Relaxed crystal structures

BiZn2O2(PO4) (Pnma), relaxed in r2SCAN:
{"group": "Pnma", "cell": {"a": 11.908, "b": 5.282, "c": 7.805}, "sites": [["Bi", "4c", 0.0994, 0.25, 0.0137], ["Zn", "4c", 0.3983, 0.25, 0.1937], ["Zn", "4c", 0.4082, 0.25, 0.7995], ["P", "4c", 0.1984, 0.25, 0.4743], ["O", "4c", 0.2449, 0.25, 0.2906], ["O", "4c", 0.293, 0.25, 0.6061], ["O", "8d", 0.0057, 0.5028, 0.8276], ["O", "8d", 0.1259, 0.0067, 0.4939]]}

K3Bi2O2F5 (I4/mmm), relaxed in r2SCAN:
{"group": "I4/mmm", "cell": {"a": 3.728, "c": 28.99}, "sites": [["K", "2a", 0, 0, 0], ["F", "2b", 0, 0, 0.5], ["F", "4e", 0, 0, 0.0942], ["Bi", "4e", 0, 0, 0.2054], ["K", "4e", 0, 0, 0.4091], ["F", "4e", 0, 0, 0.3211], ["O", "4d", 0, 0.5, 0.25]]}

Na3Bi2O2F5 (I4/mmm), relaxed in r2SCAN:
{"group": "I4/mmm", "cell": {"a": 3.625, "c": 26.176}, "sites": [["Na", "2a", 0, 0, 0], ["F", "2b", 0, 0, 0.5], ["F", "4e", 0, 0, 0.0857], ["Bi", "4e", 0, 0, 0.199], ["Na", "4e", 0, 0, 0.4163], ["F", "4e", 0, 0, 0.3324], ["O", "4d", 0, 0.5, 0.25]]}

Na3Bi2(PO4)3 (P63/m), relaxed in r2SCAN:
{"group": "P6_3/m", "cell": {"a": 9.507, "c": 7.035}, "sites": [["Na", "6h", 0.0041, 0.2687, 0.25], ["Bi", "4f", "1/3", "2/3", 0.5019], ["P", "6h", 0.4022, 0.3652, 0.25], ["O", "6h", 0.1479, 0.6543, 0.25], ["O", "6h", 0.5399, 0.1343, 0.25], ["O", "12i", 0.0872, 0.3521, 0.5682]]}

K3Bi2(PO4)3 (P63/m), relaxed in r2SCAN:
{"group": "P6_3/m", "cell": {"a": 9.619, "c": 7.39}, "sites": [["K", "6h", 0.0249, 0.2547, 0.25], ["Bi", "4f", "1/3", "2/3", 0.5061], ["P", "6h", 0.4166, 0.3797, 0.25], ["O", "6h", 0.1437, 0.6308, 0.25], ["O", "6h", 0.539, 0.1443, 0.25], ["O", "12i", 0.0801, 0.3605, 0.577]]}

Li3Bi2O2F5 (Cmc21), relaxed in r2SCAN:
{"group": "Cmc2_1", "cell": {"a": 21.343, "b": 5.383, "c": 5.237}, "sites": [["Li", "4a", 0, 0.3287, 0.505], ["F", "4a", 0, 0.3467, 0.8717], ["Li", "8b", 0.0668, 0.1695, 0.0105], ["F", "8b", 0.0674, 0.1484, 0.3695], ["F", "8b", 0.1473, 0.295, 0.9457], ["Bi", "8b", 0.1896, 0.2641, 0.4614], ["O", "8b", 0.2484, -0.0015, 0.2092]]}

K3Bi2O2F5 (Cmcm), no spin, relaxed in r2SCAN:
{"group": "Cmcm", "cell": {"a": 29.026, "b": 5.3, "c": 5.283}, "sites": [["K", "4c", 0, 0.2492, 0.25], ["F", "4c", 0, 0.749, 0.25], ["F", "8g", 0.0939, 0.2481, 0.25], ["K", "8g", 0.0907, 0.7491, 0.25], ["F", "8g", 0.1785, 0.7123, 0.25], ["Bi", "8g", 0.2055, 0.2647, 0.25], ["O", "8e", 0.2492, 0, 0]]}

KBiTi2O6 (P4mm), relaxed in r2SCAN:
{"group": "P4mm", "cell": {"a": 3.901, "c": 7.799}, "sites": [["Bi", "1a", 0, 0, 0.096], ["K", "1a", 0, 0, 0.5956], ["Ti", "1b", 0.5, 0.5, 0.3507], ["Ti", "1b", 0.5, 0.5, 0.843], ["O", "1b", 0.5, 0.5, 0.0866], ["O", "1b", 0.5, 0.5, 0.5839], ["O", "2c", 0.5, 0, 0.3128], ["O", "2c", 0.5, 0, 0.8559]]}

KBiTi2O6 (Amm2), no spin, relaxed in r2SCAN:
{"group": "Amm2", "cell": {"a": 7.776, "b": 5.55, "c": 5.715}, "sites": [["Bi", "2a", 0, 0, 0.09], ["K", "2b", 0.5, 0, 0.0124], ["Ti", "4c", 0.2579, 0, 0.5279], ["O", "2a", 0, 0, 0.4677], ["O", "2b", 0.5, 0, 0.5013], ["O", "8f", 0.2329, 0.2449, 0.2315]]}

K3Bi2O2F5 (P4/nmm), relaxed in r2SCAN:
{"group": "P4/nmm", "origin": 2, "cell": {"a": 3.738, "c": 28.674}, "sites": [["Bi", "2c", 0.25, 0.25, 0.0635], ["Bi", "2c", 0.25, 0.25, 0.8465], ["O", "4f", 0.75, 0.25, 0.1084], ["F", "2c", 0.25, 0.25, 0.9666], ["F", "2c", 0.25, 0.25, 0.1803], ["K", "2c", 0.25, 0.25, 0.269], ["F", "2c", 0.25, 0.25, 0.7348], ["F", "2c", 0.25, 0.25, 0.3613], ["K", "2c", 0.25, 0.25, 0.6399], ["K", "2c", 0.25, 0.25, 0.4537], ["F", "2c", 0.25, 0.25, 0.5468]]}

K3Bi2O2F5 (Cmc21), relaxed in r2SCAN:
{"group": "Cmc2_1", "cell": {"a": 22.898, "b": 6.358, "c": 6.312}, "sites": [["K", "4a", 0, 0.7617, 0.03], ["K", "8b", 0.1952, 0.7417, 0.9534], ["Bi", "8b", 0.1015, 0.2183, 0.0057], ["O", "8b", 0.0863, 0.0272, 0.2893], ["F", "8b", 0.1388, 0.5447, 0.2367], ["F", "4a", 0, 0.3409, -0.0512], ["F", "8b", 0.1968, 0.1426, 0.0367]]}
